Relaxed surfaces of SnS6Zn5 (C2/m)

Miller indices refer to the conventional cell with roughly a = 41.1 Å, b = 3.8 Å, c = 6.2 Å, beta = 92.3°. A slab's termination, or an adsorbate's site, needn't be the most stable one. Unless it was free, the lattice is the bulk crystal's, which may come from another functional.

A (100) slab (12 S, 2 Sn and 10 Zn atoms), relaxed in r2SCAN+rVV10:
24
Lattice="3.8212 0 0 0 6.2039 0 0 0 33.05" pbc="T T F"
Sn 0 2.227 7.193
S 0 4.728 7.671
Zn 1.911 5.342 8.798
S 1.911 1.55 8.864
S 1.911 4.707 11.041
Zn 1.911 2.396 11.057
S 0 1.598 12.119
Zn 0 5.476 12.109
Zn 0 2.364 14.327
S 0 4.687 14.301
Zn 1.911 5.467 15.33
S 1.911 1.615 15.388
Zn 1.911 1.321 17.72
S 1.911 5.173 17.662
S 0 2.101 18.749
Zn 0 4.424 18.723
Zn 0 1.312 20.941
S 0 5.19 20.931
S 1.911 2.081 22.009
Zn 1.911 4.391 21.993
S 1.911 5.238 24.186
Zn 1.911 1.446 24.252
S 0 2.06 25.379
Sn 0 4.561 25.857

A (113) slab (72 S, 12 Sn and 60 Zn atoms), relaxed in r2SCAN+rVV10 with the first 60 atoms held:
144
Lattice="13.0347 0 0 1.0116 20.8521 0 0 0 27.3517" pbc="T T F"
Zn 4.911 3.463 11.398
Zn 11.425 4.51 11.5
Zn 6.429 17.641 11.648
S 11.79 0.122 11.725
Zn 12.948 18.628 11.753
S 5.288 1.212 11.866
S 10.895 17.582 11.868
Zn 3.236 0.166 11.98
S 4.393 18.672 12.008
Zn 9.755 1.153 12.086
Zn 4.758 14.284 12.234
Zn 11.272 15.331 12.335
S 11.817 6.609 12.445
S 9.221 14.244 12.449
S 5.273 7.804 12.52
Sn 2.986 10.316 12.567
S 2.704 15.329 12.561
Zn 3.277 6.631 12.726
Zn 9.546 11.976 12.817
S 10.119 3.278 12.982
Sn 9.836 8.291 12.975
S 7.549 10.803 13.023
S 3.601 4.363 13.094
S 1.006 11.998 13.097
Zn 1.551 3.276 13.207
Zn 8.064 4.323 13.309
Zn 3.068 17.454 13.457
S 9.441 20.787 13.534
Zn 9.587 18.441 13.562
S 1.927 1.025 13.675
S 7.535 17.395 13.677
S 1.032 18.485 13.818
Zn 13.921 20.831 13.79
Zn 6.394 0.966 13.895
Zn 1.398 14.097 14.043
Zn 7.912 15.144 14.144
S 8.456 6.422 14.254
S 1.913 7.617 14.329
S 5.861 14.057 14.258
Sn 12.66 10.128 14.376
S 12.378 15.142 14.37
Zn 12.951 6.444 14.535
Zn 6.185 11.789 14.626
S 6.758 3.091 14.791
Sn 6.476 8.104 14.785
S 4.189 10.616 14.832
S 0.241 4.176 14.903
S 10.68 11.811 14.906
Zn 11.225 3.089 15.016
Zn 4.704 4.136 15.118
Zn 12.742 17.267 15.266
S 6.081 20.6 15.343
Zn 6.226 18.254 15.371
S 11.602 0.838 15.484
S 4.174 17.208 15.486
S 10.706 18.298 15.627
Zn 10.561 20.644 15.599
Zn 3.034 0.779 15.704
Zn 11.072 13.91 15.852
Zn 4.551 14.957 15.953
Sn 13.023 10.428 7.553
S 11.2 12.309 7.683
S 5.549 0.505 8.075
S 4.42 17.941 8.123
Zn 6.162 19.208 8.6
S 2.765 14.665 8.684
S 9.365 15.567 8.756
S 12.183 8.244 8.942
Sn 9.62 10.683 8.931
Zn 3.803 1.561 8.973
Zn 11.117 14.16 8.976
Zn 4.574 15.931 9.109
S 3.936 3.766 9.296
S 10.512 4.756 9.374
S 7.687 12.338 9.408
S 1.344 11.065 9.619
Zn 10.412 6.983 9.663
Zn 2.901 12.705 9.68
S 2.123 0.267 9.833
Zn 3.149 18.697 9.921
S 8.818 1.345 9.973
Zn 8.729 3.572 10.041
S 1.06 17.821 9.958
Zn 6.723 0.507 10.098
Zn 9.495 17.345 10.077
Zn 2.138 4.744 10.194
S 7.798 18.863 10.22
Zn 8.134 14.367 10.348
Zn 1.571 15.656 10.448
S 2.328 6.925 10.596
Zn 0.359 1.293 10.709
S 8.642 8.004 10.688
Sn 6.419 10.525 10.696
S 12.599 14.391 10.681
S 6.083 15.51 10.758
Zn 12.837 12.101 11.041
S 0.464 3.498 11.146
S 6.997 4.516 11.241
Sn 13.402 8.452 11.216
S 10.864 10.955 11.232
S 4.407 12.201 11.321
Zn 6.927 6.754 11.437
Zn 2.535 11.666 15.915
S 5.055 6.219 16.031
S 11.633 7.465 16.119
Sn 9.095 9.968 16.135
S 2.465 13.904 16.111
S 8.998 14.922 16.206
Zn 9.659 6.319 16.31
S 3.379 2.91 16.593
Zn 9.103 17.127 16.643
S 9.898 4.029 16.671
Sn 3.043 7.895 16.656
S 0.82 10.416 16.664
S 7.134 11.495 16.756
Zn 7.891 2.764 16.904
Zn 1.328 4.053 17.004
S 2.675 20.409 17.132
Zn 7.324 13.676 17.158
Zn 13.002 1.075 17.274
Zn 0.733 14.848 17.31
Zn 2.739 17.913 17.254
S 8.402 0.599 17.394
S 13.679 17.075 17.379
Zn 7.325 20.575 17.431
S 7.339 18.152 17.518
Zn 6.561 5.714 17.672
S 8.118 7.355 17.733
Zn 12.085 11.437 17.689
S 1.775 6.082 17.944
S 11.985 13.664 17.978
S 5.526 14.654 18.056
Zn 4.888 2.489 18.242
Zn 11.38 4.26 18.376
Sn 12.876 7.737 18.421
S 10.314 10.176 18.41
Zn 5.659 16.859 18.379
S 13.132 2.853 18.596
S 6.697 3.755 18.668
Zn 4.312 20.064 18.752
S 5.042 0.479 19.228
S 3.913 17.915 19.276
S 11.297 6.111 19.668
Sn 9.474 7.992 19.798

A (110) slab (36 S, 6 Sn and 30 Zn atoms), relaxed in r2SCAN+rVV10 with the first 24 atoms held:
72
Lattice="6.2039 0 0 -1.405 20.8293 0 0 0 25.3606" pbc="T T F"
Zn 0.587 12.628 10.945
S 2.97 12.679 10.95
S -0.094 14.837 11.149
Zn 3.794 14.854 11.15
Zn 0.674 19.108 11.542
S 3.026 19.178 11.548
S 1.773 0.599 11.756
Zn 4.125 0.669 11.762
Zn 1.005 4.923 12.154
S 4.893 4.94 12.156
S 1.829 7.099 12.354
Zn 4.212 7.15 12.359
Sn 3.601 10.783 12.694
S -0.077 11.312 12.743
Zn 0.684 15.727 13.149
S 3.008 15.748 13.151
S -0.108 17.908 13.35
Zn 3.772 17.945 13.354
Zn 1.027 1.482 13.756
S 4.907 1.519 13.759
S 1.791 3.679 13.958
Zn 4.115 3.7 13.96
S 4.876 8.115 14.367
Sn 1.198 8.644 14.416
S 2.99 13.024 7.013
S -0.08 15.317 7.237
Zn 0.837 13.317 7.649
S 3.018 19.489 7.601
S 1.785 1.026 7.82
Zn 4.012 14.856 7.792
Zn 0.798 19.645 8.133
S 4.884 5.191 8.22
Zn 4.005 0.773 8.315
S 1.809 7.506 8.395
Sn 3.572 11.239 8.789
Zn 0.789 5.568 8.857
S -0.065 11.674 8.914
Zn 3.952 7.081 8.975
Zn 0.646 16.058 9.291
S 2.98 16.129 9.371
Zn 3.705 18.371 9.468
S -0.164 18.233 9.573
Zn 1.095 1.779 9.859
S 4.963 1.899 9.991
Zn 4.147 4.086 10.095
S 1.815 4.007 10.169
S 4.887 8.431 10.537
Sn 1.24 8.974 10.465
Zn 0.732 12.194 14.75
S 3.066 12.221 14.78
S -0.083 14.403 14.938
Zn 3.766 14.421 14.956
Zn 0.623 18.734 15.406
S 2.998 18.802 15.359
S 1.814 0.26 15.562
Zn 4.193 0.303 15.622
Zn 1.058 4.603 16.003
S 4.912 4.575 15.963
Zn 4.167 6.733 16.2
S 1.784 6.837 16.231
Sn 3.962 9.895 16.449
Zn 0.918 15.717 16.519
S 0.098 10.769 16.587
Zn 4.013 17.232 16.684
S 3.047 15.243 17.007
Zn 0.801 1.531 17.165
Zn 3.887 3.02 17.308
S -0.064 17.599 17.266
S 4.883 1.05 17.679
S 1.766 3.434 17.864
S 4.804 7.864 18.096
Sn 0.972 8.672 18.083

A (31-3) slab (72 S, 12 Sn and 60 Zn atoms), relaxed in r2SCAN+rVV10:
144
Lattice="13.0347 0 0 -5.7097 20.7951 0 0 0 26.9515" pbc="T T F"
S 2.515 8.945 7.088
S 8.873 1.391 7.629
Zn 0.776 7.987 8.031
S 7.262 4.818 8.228
S 0.736 5.735 8.168
Zn 7.119 2.589 8.309
S 1.068 18.811 8.259
Zn 2.785 20.166 8.533
S 7.8 13.377 8.811
S 5.724 8.197 8.948
Sn 9.702 11.612 8.877
Zn 5.481 5.976 8.967
S -0.894 9.287 8.96
Zn -1.046 4.763 9.075
Sn 3.62 9.705 9.109
S 12.119 2.542 9.314
S 5.957 16.687 9.325
S 5.449 1.491 9.412
S -0.561 15.685 9.422
Zn 10.036 1.744 9.624
Zn 1.218 17.051 9.642
Zn 7.727 15.388 9.817
Zn -0.233 19.912 9.835
Zn 10.469 8.18 9.964
S -2.312 19.023 9.996
Zn 3.706 2.686 10.149
S 3.827 4.938 10.179
S 10.33 5.936 10.153
Zn 1.697 5.97 10.233
S 4.386 20.137 10.224
Zn 8.217 4.896 10.325
Sn 6.267 11.926 10.337
Zn 6.105 18.648 10.35
S 4.317 13.581 10.545
S 8.76 9.531 10.684
Zn -0.41 13.993 10.822
S 2.23 8.15 10.892
S -2.073 12.441 10.946
Zn -1.805 17 10.903
Zn 6.61 8.383 11.05
Sn 0.34 9.914 11.15
Zn 4.738 15.758 11.089
S 8.655 2.775 11.245
S 2.098 1.669 11.326
Zn 0.003 2.727 11.39
S 2.694 16.939 11.369
Zn 6.618 1.704 11.528
S -3.823 15.873 11.465
Zn -3.359 20.112 11.658
S 6.993 6.172 11.858
Zn 3.045 19.211 11.878
S 0.968 20.214 11.933
S 0.468 4.981 11.971
S 7.523 19.195 12.037
Sn 3.097 11.967 12.13
Zn -1.58 6.041 12.226
Zn 4.952 5.106 12.254
Zn -3.554 13.715 12.252
S 1.05 13.763 12.544
S -1.224 8.364 12.623
S 5.288 9.554 12.566
S 7.53 12.567 12.6
S 5.297 2.907 13.022
Zn 3.326 8.393 12.986
Sn 9.831 10.195 12.992
S -0.697 17.086 13.045
Zn 7.881 17.074 12.96
Zn 1.375 16.026 13.063
S 11.817 1.864 13.166
S 5.823 16.004 13.168
Zn 9.764 2.913 13.3
Zn 3.231 1.867 13.396
Zn 6.231 20.364 13.555
Zn -0.302 19.318 13.652
S 3.639 6.227 13.783
S -2.355 20.367 13.785
S 10.159 5.145 13.907
Zn 8.087 6.205 13.888
S 4.165 19.324 13.929
Zn 1.581 5.156 13.992
Sn -0.369 12.036 13.959
Zn 6.136 13.838 13.966
S -2.348 13.867 14.329
S 8.412 8.467 14.407
S 1.932 9.664 14.352
S 4.174 12.677 14.386
Zn -0.019 8.516 14.7
Zn -1.992 16.19 14.725
Zn 4.51 17.125 14.698
Sn 6.365 10.264 14.822
S 1.939 3.036 14.914
S 8.494 2.017 15.019
S -4.041 17.25 14.98
Zn 6.417 3.02 15.074
S 2.469 16.059 15.093
Zn -0.214 2.119 15.294
Zn 2.844 20.527 15.423
S 0.25 6.358 15.487
S 6.768 5.292 15.582
Zn -3.576 19.503 15.561
S 7.364 20.562 15.625
S 0.807 19.456 15.706
Sn 9.123 12.317 15.802
Zn 4.724 6.472 15.862
Zn 2.852 13.848 15.902
Zn 11.267 5.231 16.049
S -1.499 9.789 16.006
Zn 9.872 8.238 16.129
S 7.232 14.081 16.06
S 0.702 12.699 16.267
S 5.145 8.65 16.406
Zn 3.357 3.583 16.601
Sn 3.195 10.305 16.614
Zn 1.245 17.335 16.626
S 5.076 2.094 16.727
Zn 7.765 16.261 16.719
S -0.868 16.295 16.798
S 5.635 17.293 16.773
Zn 5.756 19.545 16.802
S 11.774 3.208 16.955
Zn -1.007 14.051 16.987
Zn 9.695 2.319 17.117
Zn 1.735 6.843 17.135
Zn 8.244 5.18 17.31
Zn -0.574 20.487 17.328
S 10.023 6.546 17.53
S 4.013 20.74 17.54
S 3.505 5.543 17.627
S -2.656 19.689 17.637
Sn 5.842 12.526 17.842
Zn -2.526 17.468 17.876
S -2.679 12.943 17.992
S 3.738 14.034 18.003
Zn 3.981 16.255 17.984
S 1.662 8.853 18.141
Sn -0.24 10.619 18.075
Zn 6.677 2.065 18.418
Zn 2.343 19.642 18.643
S 8.394 3.42 18.693
S 2.2 17.412 18.723
S -4.309 16.495 18.783
Zn 8.686 14.243 18.921
S 6.299 0.045 19.323
S 6.947 13.286 19.864

A (313) slab (72 S, 12 Sn and 60 Zn atoms), relaxed in r2SCAN+rVV10 with the first 72 atoms held:
144
Lattice="13.0347 0 0 4.3723 21.1168 0 0 0 28.8045" pbc="T T F"
S 8.456 5.342 12.06
S 1.913 6.526 12.237
Zn 16.103 16.402 12.211
S 6.758 1.977 12.309
Zn 12.951 5.339 12.342
S 7.535 16.323 12.425
Zn 9.587 17.376 12.4
Zn 11.225 1.955 12.534
S 13.275 3.048 12.514
Sn 12.66 9.024 12.499
Zn 14.432 13.006 12.507
S 9.441 19.715 12.573
Zn 4.704 2.99 12.725
Sn 6.476 6.972 12.733
S 5.861 12.948 12.718
Zn 7.912 14.041 12.698
S 14.067 17.398 12.658
Zn 13.921 19.737 12.831
S 15.974 20.789 12.807
Zn 6.185 10.657 12.89
S 12.378 14.02 12.922
S 4.189 9.47 12.995
Zn 7.406 20.711 13.021
S 10.68 10.654 13.171
S 5.096 5 13.847
S 11.587 6.184 14.023
Zn 12.742 16.06 13.997
S 3.397 1.635 14.096
Zn 9.59 4.998 14.128
S 4.174 15.982 14.211
Zn 6.226 17.034 14.187
Zn 7.864 1.614 14.32
S 9.915 2.706 14.3
Sn 9.3 8.682 14.286
Zn 11.072 12.665 14.293
S 10.706 17.057 14.445
S 6.081 19.374 14.36
Zn 1.343 2.649 14.511
Sn 3.115 6.631 14.519
S 15.535 12.607 14.504
Zn 4.551 13.7 14.484
Zn 10.561 19.396 14.618
S 12.613 20.448 14.593
Zn 2.824 10.315 14.676
S 9.017 13.678 14.709
S 13.863 9.129 14.781
Zn 17.08 20.37 14.807
S 7.319 10.313 14.958
S 1.735 4.659 15.633
S 8.226 5.843 15.81
Zn 9.381 15.719 15.783
S 13.072 1.294 15.882
Zn 6.23 4.657 15.915
S 13.848 15.641 15.998
Zn 15.9 16.693 15.973
Zn 4.503 1.272 16.107
S 6.554 2.365 16.086
Sn 5.939 8.341 16.072
Zn 7.711 12.323 16.08
S 15.755 19.032 16.146
S 7.346 16.715 16.231
Zn 11.017 2.307 16.298
Sn 12.789 6.289 16.305
S 12.174 12.266 16.291
Zn 14.225 13.358 16.271
Zn 7.2 19.054 16.404
S 9.253 20.107 16.38
Zn 12.498 9.974 16.463
S 5.657 13.337 16.495
S 10.502 8.788 16.567
Zn 13.719 20.029 16.594
S 3.958 9.972 16.744
Sn 10.477 11.689 7.445
S 7.984 11.852 7.685
S 14.071 16.985 8.711
Sn 6.659 9.781 8.89
S 16.236 20.39 8.944
S 12.429 13.614 9.079
S 5.892 14.645 9.181
Zn 7.743 13.415 9.271
Zn 15.818 18.21 9.29
S 10.938 10.216 9.425
S 4.569 11.132 9.486
Zn 14.25 14.911 9.531
Zn 10.127 0.251 9.936
Zn 12.656 11.582 10.013
S 10.263 2.416 10.448
S 5.228 6.994 10.49
S 10.734 16.734 10.533
S 3.744 3.342 10.635
Sn 3.321 9.077 10.608
Zn 4.78 13.131 10.61
Zn 12.824 17.603 10.586
Zn 6.084 16.267 10.671
S 12.814 20.018 10.696
Zn 11.232 14.548 10.896
S 4.398 17.764 10.902
S 6.447 21.066 10.94
S 9.229 13.298 10.973
Zn 4.353 20.234 10.983
Zn 3.633 5.525 11.09
Zn 9.54 10.979 11.145
S 15.764 14.322 11.119
Zn 1.94 2.156 11.229
S 7.61 9.796 11.271
Zn 8.436 3.244 11.418
S 14.164 10.947 11.499
Zn 11.043 20.954 11.655
Zn 5.744 15.476 17.15
S 11.285 4.366 17.306
Zn 3.979 12.07 17.387
S 4.805 5.517 17.534
Zn 10.475 13.157 17.576
S 9.686 0.991 17.686
Zn 2.875 4.335 17.659
Zn 8.782 9.788 17.715
S 3.186 2.016 17.831
Zn 12.434 16.196 17.821
Zn 1.183 0.765 17.909
S 10.34 15.364 17.864
S 12.389 18.666 17.902
S 3.973 16.412 18.109
Zn 10.703 20.163 18.134
Zn 7.635 2.182 18.195
Sn 9.094 6.236 18.197
S 8.671 11.971 18.169
Zn 3.963 18.827 18.219
S 7.187 8.319 18.315
S 6.053 19.696 18.271
S 15.187 12.897 18.356
Zn 12.794 3.731 18.791
Zn 15.323 15.062 18.869
Zn 11.2 0.402 19.273
S 7.846 4.182 19.318
S 1.477 5.097 19.38
Zn 4.672 1.898 19.533
Zn 14.004 18.22 19.514
S 6.523 0.668 19.624
S 13.02 1.699 19.725
Sn 5.756 5.532 19.915
S 13.586 16.04 19.86
S 15.751 19.445 20.093
S 4.43 3.461 21.119
Sn 1.938 3.625 21.36

A (510) slab (36 S, 6 Sn and 30 Zn atoms), relaxed in r2SCAN+rVV10 with the first 27 atoms held:
72
Lattice="6.2039 0 0 -1.405 22.8357 0 0 0 24.5938" pbc="T T F"
Sn 1.198 3.729 10.512
Zn -0.4 22.211 10.611
S 3.488 22.227 10.618
Zn -0.378 18.433 10.974
S 3.502 18.466 10.99
Zn 0.674 14.552 11.29
S 3.026 14.616 11.32
S 1.829 1.36 11.525
Zn 4.212 1.406 11.546
Zn 0.684 10.828 11.679
S 3.008 10.848 11.688
S 0.386 20.437 11.897
Zn 2.71 20.456 11.906
Zn 0.587 7.043 12.039
S 2.97 7.089 12.06
S 0.368 16.668 12.265
Zn 2.72 16.732 12.294
S -0.108 12.818 12.595
Zn 3.772 12.851 12.61
S -0.094 9.058 12.967
Zn 3.794 9.073 12.974
Sn 3.601 4.72 13.072
S -0.077 5.203 13.295
S 4.876 1.647 13.761
Sn 1.198 2.13 13.983
Zn -0.4 20.612 14.082
S 3.488 20.628 14.089
S 4.847 0.944 7.04
S 3.421 20.027 7.34
S 3.103 16.241 7.725
Zn 0.736 1.137 7.768
S 1.775 3.092 8.033
Zn -0.679 20.107 7.958
S 3.091 12.449 8.092
Zn 0.962 16.125 8.272
Zn 2.79 21.985 8.347
Zn 3.912 2.46 8.385
S 3.035 8.724 8.445
S 0.412 22.043 8.419
Zn 0.988 12.454 8.704
Zn 2.847 18.323 8.746
S 0.412 18.302 8.804
Zn 0.911 8.664 9.106
S -0.157 14.384 9.116
Zn 3.666 14.464 9.058
Zn 3.709 10.693 9.45
Sn 3.579 6.465 9.536
S -0.129 10.649 9.485
S -0.05 6.77 9.808
S 4.86 3.239 10.297
Zn -0.273 16.828 14.533
S 3.546 16.889 14.475
Zn 0.556 12.921 14.844
S 2.991 12.961 14.79
Zn 2.4 18.811 14.89
Zn 2.737 22.582 15.022
S 0.36 22.643 15.074
Zn 0.615 9.188 15.242
S 2.995 9.206 15.169
Zn 2.436 15.133 15.309
S 3.055 5.359 15.543
Zn 0.697 5.463 15.5
S 0.287 18.879 15.466
Zn 4.087 11.145 15.622
Zn 4.108 7.317 15.835
S 0.292 15.031 15.845
S -0.008 11.19 16.226
Sn 3.996 2.6 16.339
S -0.004 7.384 16.54
S 0.14 3.371 16.686
S 4.801 0.145 17.189
Sn 0.979 0.906 17.438

A (310) slab (36 S, 6 Sn and 30 Zn atoms), relaxed in r2SCAN+rVV10 with the first 28 atoms held:
72
Lattice="6.2039 0 0 -1.405 21.5189 0 0 0 25.1294" pbc="T T F"
S -0.108 16.317 10.613
Zn 3.772 16.352 10.623
Zn 1.005 2.73 10.823
S 4.893 2.746 10.828
Zn 0.587 10.527 10.996
S 2.97 10.576 11.009
S 1.829 4.836 11.405
Zn 4.212 4.885 11.419
S -0.094 12.666 11.587
Zn 3.794 12.682 11.591
Zn -0.378 20.579 11.791
S 3.502 20.614 11.801
S 1.791 1.186 12.379
Zn 4.115 1.207 12.384
Sn 3.601 8.402 12.391
S -0.077 8.914 12.532
Zn 0.674 16.8 12.729
S 3.026 16.867 12.748
S 0.368 19.046 13.35
Zn 2.72 19.113 13.368
S 4.876 5.48 13.565
Sn 1.198 5.992 13.707
Zn 0.684 13.187 13.713
S 3.008 13.208 13.719
S -0.108 15.299 14.297
Zn 3.772 15.334 14.306
Zn 1.005 1.712 14.506
S 4.893 1.729 14.511
S 4.863 3.662 7.029
S 3 11.606 7.188
S 1.807 5.937 7.593
Zn 0.753 3.971 7.703
S -0.061 13.833 7.825
S 4.845 0.025 7.949
Zn 0.85 11.788 7.873
Zn 3.942 5.388 8.103
Zn 4.034 13.266 8.272
Zn 0.745 0.212 8.541
Zn 4.21 2.119 8.628
Sn 3.577 9.537 8.63
S 1.832 2.2 8.692
S -0.061 9.95 8.826
S 3.139 17.847 8.965
Zn 0.984 17.874 9.464
Zn 2.879 20.078 9.608
S 0.438 20.102 9.673
S 4.883 6.474 9.857
Sn 1.235 7.019 9.885
Zn 0.655 14.195 9.983
S 2.994 14.23 10.056
Zn 0.73 9.424 14.667
S 3.065 9.446 14.698
Zn 4.141 3.811 15.122
S 1.761 3.877 15.158
S -0.083 11.566 15.235
Zn 3.767 11.581 15.256
S 3.551 19.623 15.491
Zn 3.807 0.065 15.596
Zn -0.268 19.588 15.555
Sn 3.957 6.87 15.933
S 1.695 0.238 16.157
S 0.097 7.693 16.218
S 2.982 15.793 16.438
Zn 0.531 15.84 16.486
Zn 2.454 18.019 16.602
Zn 0.915 12.6 17.013
S 4.789 4.569 17.192
S 0.307 18.055 17.163
Sn 0.963 5.347 17.311
S 3.038 12.023 17.416
Zn 4.03 14.018 17.476
S -0.058 14.308 18.094
